Relaxed structures: LaPtPd4

In LaPtPd4, a fraction x of the Pd atoms was replaced by Ni. Every composition used one cell of 12 atoms with 8 of these sites, and the atoms and the lattice relaxed.

LaPtPd4 (Cmmm), relaxed in PBEsol (our DFT code):
{"group": "Cmmm", "cell": {"a": 5.311, "b": 9.202, "c": 4.416}, "sites": [["La", "2a", 0, 0, 0], ["Pd", "4f", 0.25, 0.25, 0.5], ["Pd", "4i", 0, 0.3358, 0], ["Pt", "2c", 0, 0.5, 0.5]]}

LaPtPd4 (Cmmm), relaxed in SG4 (VASP):
{"group": "Cmmm", "cell": {"a": 5.308, "b": 9.195, "c": 4.409}, "sites": [["La", "2a", 0, 0, 0], ["Pd", "4f", 0.25, 0.25, 0.5], ["Pd", "4i", 0, 0.3359, 0], ["Pt", "2c", 0, 0.5, 0.5]]}

LaPtPd4 (Cmmm), relaxed in r2SCAN+rVV10 (our DFT code):
{"group": "Cmmm", "cell": {"a": 5.324, "b": 9.238, "c": 4.441}, "sites": [["La", "2a", 0, 0, 0], ["Pd", "4f", 0.25, 0.25, 0.5], ["Pd", "4i", 0, 0.3357, 0], ["Pt", "2c", 0, 0.5, 0.5]]}

LaPtPd4 (Cmmm), relaxed in HSE06 (our DFT code):
{"group": "Cmmm", "cell": {"a": 5.344, "b": 9.194, "c": 4.51}, "sites": [["La", "2a", 0, 0, 0], ["Pd", "4f", 0.25, 0.25, 0.5], ["Pd", "4i", 0, 0.3376, 0], ["Pt", "2c", 0, 0.5, 0.5]]}

La2Pt2NiPd7 (C2/m), relaxed in PBEsol (our DFT code):
{"group": "C2/m", "cell": {"a": 10.409, "b": 8.781, "c": 5.236, "beta": 118.3}, "sites": [["La", "4e", 0.25, 0.25, 0], ["Ni", "2c", 0, 0, 0.5], ["Pd", "2a", 0, 0, 0], ["Pd", "2b", 0, 0.5, 0], ["Pd", "2d", 0, 0.5, 0.5], ["Pd", "8j", 0.0826, 0.2473, 0.3406], ["Pt", "4i", 0.2466, 0, 0.5142]]}

La2Pt2NiPd7 (C2/m), relaxed in r2SCAN+rVV10 (our DFT code):
{"group": "C2/m", "cell": {"a": 10.429, "b": 8.83, "c": 5.247, "beta": 118.1}, "sites": [["La", "4e", 0.25, 0.25, 0], ["Ni", "2c", 0, 0, 0.5], ["Pd", "2a", 0, 0, 0], ["Pd", "2b", 0, 0.5, 0], ["Pd", "2d", 0, 0.5, 0.5], ["Pd", "8j", 0.0824, 0.2471, 0.3408], ["Pt", "4i", 0.2463, 0, 0.5159]]}

LaPtNi2Pd2 (Cmmm), relaxed in r2SCAN (our DFT code):
{"group": "Cmmm", "cell": {"a": 5.344, "b": 9.239, "c": 4.068}, "sites": [["La", "2a", 0, 0, 0], ["Ni", "4i", 0, 0.3391, 0], ["Pd", "4f", 0.25, 0.25, 0.5], ["Pt", "2c", 0, 0.5, 0.5]]}

LaPtNi2Pd2 (Cmmm), relaxed in PBEsol (our DFT code):
{"group": "Cmmm", "cell": {"a": 5.29, "b": 9.154, "c": 4.054}, "sites": [["La", "2a", 0, 0, 0], ["Ni", "4i", 0, 0.3382, 0], ["Pd", "4f", 0.25, 0.25, 0.5], ["Pt", "2c", 0, 0.5, 0.5]]}

LaPtNi2Pd2 (Cmmm), relaxed in SG4 (VASP):
{"group": "Cmmm", "cell": {"a": 5.283, "b": 9.142, "c": 4.058}, "sites": [["La", "2a", 0, 0, 0], ["Ni", "4i", 0, 0.3383, 0], ["Pd", "4f", 0.25, 0.25, 0.5], ["Pt", "2c", 0, 0.5, 0.5]]}

LaPtNi2Pd2 (Cmmm), relaxed in r2SCAN+rVV10 (our DFT code):
{"group": "Cmmm", "cell": {"a": 5.317, "b": 9.204, "c": 4.052}, "sites": [["La", "2a", 0, 0, 0], ["Ni", "4i", 0, 0.3384, 0], ["Pd", "4f", 0.25, 0.25, 0.5], ["Pt", "2c", 0, 0.5, 0.5]]}

LaPtNi2Pd2 (Cmmm), relaxed in HSE06 (our DFT code):
{"group": "Cmmm", "cell": {"a": 5.335, "b": 9.208, "c": 4.101}, "sites": [["La", "2a", 0, 0, 0], ["Ni", "4i", 0, 0.3452, 0], ["Pd", "4f", 0.25, 0.25, 0.5], ["Pt", "2c", 0, 0.5, 0.5]]}

LaPtNi3Pd (Imma), relaxed in r2SCAN+rVV10 (our DFT code):
{"group": "Imma", "cell": {"a": 8.077, "b": 9.069, "c": 5.103}, "sites": [["La", "4d", 0.25, 0.25, 0.75], ["Ni", "4a", 0, 0, 0], ["Ni", "8g", 0.25, 0.0782, 0.25], ["Pd", "4b", 0, 0, 0.5], ["Pt", "4e", 0, 0.25, 0.2227]]}

LaPtNi4 (Cmmm), spin-polarized, relaxed in r2SCAN (our DFT code):
{"group": "Cmmm", "cell": {"a": 4.903, "b": 9.095, "c": 4.004}, "sites": [["La", "2a", 0, 0, 0], ["Ni", "4f", 0.25, 0.25, 0.5], ["Ni", "4i", 0, 0.3164, 0], ["Pt", "2c", 0, 0.5, 0.5]]}

LaPtNi4 (Cmmm), spin-polarized, relaxed in PBEsol (our DFT code):
{"group": "Cmmm", "cell": {"a": 4.883, "b": 8.97, "c": 3.976}, "sites": [["La", "2a", 0, 0, 0], ["Ni", "4f", 0.25, 0.25, 0.5], ["Ni", "4i", 0, 0.3173, 0], ["Pt", "2c", 0, 0.5, 0.5]]}

LaPtNi4 (Cmmm), spin-polarized, relaxed in r2SCAN+rVV10 (our DFT code):
{"group": "Cmmm", "cell": {"a": 4.882, "b": 9.057, "c": 3.99}, "sites": [["La", "2a", 0, 0, 0], ["Ni", "4f", 0.25, 0.25, 0.5], ["Ni", "4i", 0, 0.3164, 0], ["Pt", "2c", 0, 0.5, 0.5]]}

LaPtNi4 (Cmmm), spin-polarized, relaxed in HSE06 (our DFT code) (doubtful):
{"group": "Cmmm", "cell": {"a": 4.854, "b": 9.594, "c": 4.034}, "sites": [["La", "2a", 0, 0, 0], ["Ni", "4f", 0.25, 0.25, 0.5], ["Ni", "4i", 0, 0.3125, 0], ["Pt", "2c", 0, 0.5, 0.5]]}
